Relaxed crystal structures

NiCr2Se4 (C2/m), relaxed in r2SCAN:
{"group": "C2/m", "cell": {"a": 13.061, "b": 3.639, "c": 6.237, "beta": 117.45}, "sites": [["Ni", "2a", 0, 0, 0], ["Cr", "4i", 0.2598, 0, 0.2794], ["Se", "4i", 0.1195, 0, 0.4488], ["Se", "4i", 0.3672, 0, 0.0248]]}

NiCr2Se2S2 (C2/m), relaxed in r2SCAN:
{"group": "C2/m", "cell": {"a": 13.047, "b": 3.565, "c": 6.057, "beta": 119.02}, "sites": [["Ni", "2a", 0, 0, 0], ["Cr", "4i", 0.2618, 0, 0.2928], ["S", "4i", 0.1251, 0, 0.4422], ["Se", "4i", 0.3683, 0, 0.0332]]}

NiCr2Se2S2 (C2/m), relaxed in r2SCAN:
{"group": "C2/m", "cell": {"a": 12.616, "b": 3.535, "c": 6.139, "beta": 116.6}, "sites": [["Ni", "2a", 0, 0, 0], ["Cr", "4i", 0.2598, 0, 0.2571], ["Se", "4i", 0.1214, 0, 0.4542], ["S", "4i", 0.3687, 0, 0.02]]}

NiCr2Se3S (Cm), relaxed in r2SCAN:
{"group": "Cm", "cell": {"a": 12.844, "b": 3.572, "c": 6.164, "beta": 116.62}, "sites": [["Ni", "2a", 0.996, 0, 0], ["Cr", "2a", 0.2645, 0, 0.2697], ["Cr", "2a", 0.7451, 0, 0.7241], ["Se", "2a", 0.1231, 0, 0.4475], ["Se", "2a", 0.8862, 0, 0.5461], ["S", "2a", 0.3653, 0, 0.0132], ["Se", "2a", 0.6327, 0, 0.972]]}

NiAuCrS3 (P3m1), relaxed in r2SCAN:
{"group": "P3m1", "cell": {"a": 3.483, "c": 9.952}, "sites": [["Au", "1a", 0, 0, 0], ["S", "1a", 0, 0, 0.2318], ["Cr", "1b", "1/3", "2/3", 0.36], ["S", "1c", "2/3", "1/3", 0.4985], ["Ni", "1b", "1/3", "2/3", 0.6633], ["S", "1a", 0, 0, 0.7698]]}

NiCr2Se2S2 (Imma), relaxed in r2SCAN:
{"group": "Imma", "cell": {"a": 7.143, "b": 7.368, "c": 9.758}, "sites": [["Ni", "4e", 0, 0.25, 0.1633], ["Cr", "4b", 0, 0, 0.5], ["Cr", "4d", 0.25, 0.25, 0.75], ["S", "8h", 0, 0.9683, 0.2559], ["Se", "8i", 0.2597, 0.25, 1.0078]]}

NiCr2Se2S2 (C2/m), relaxed in r2SCAN:
{"group": "C2/m", "cell": {"a": 12.294, "b": 3.575, "c": 6.036, "beta": 104.9}, "sites": [["Ni", "2a", 0, 0, 0], ["Cr", "4i", 0.2462, 0, 0.7443], ["S", "4i", 0.1439, 0, 0.3425], ["Se", "4i", 0.6184, 0, 0.8621]]}
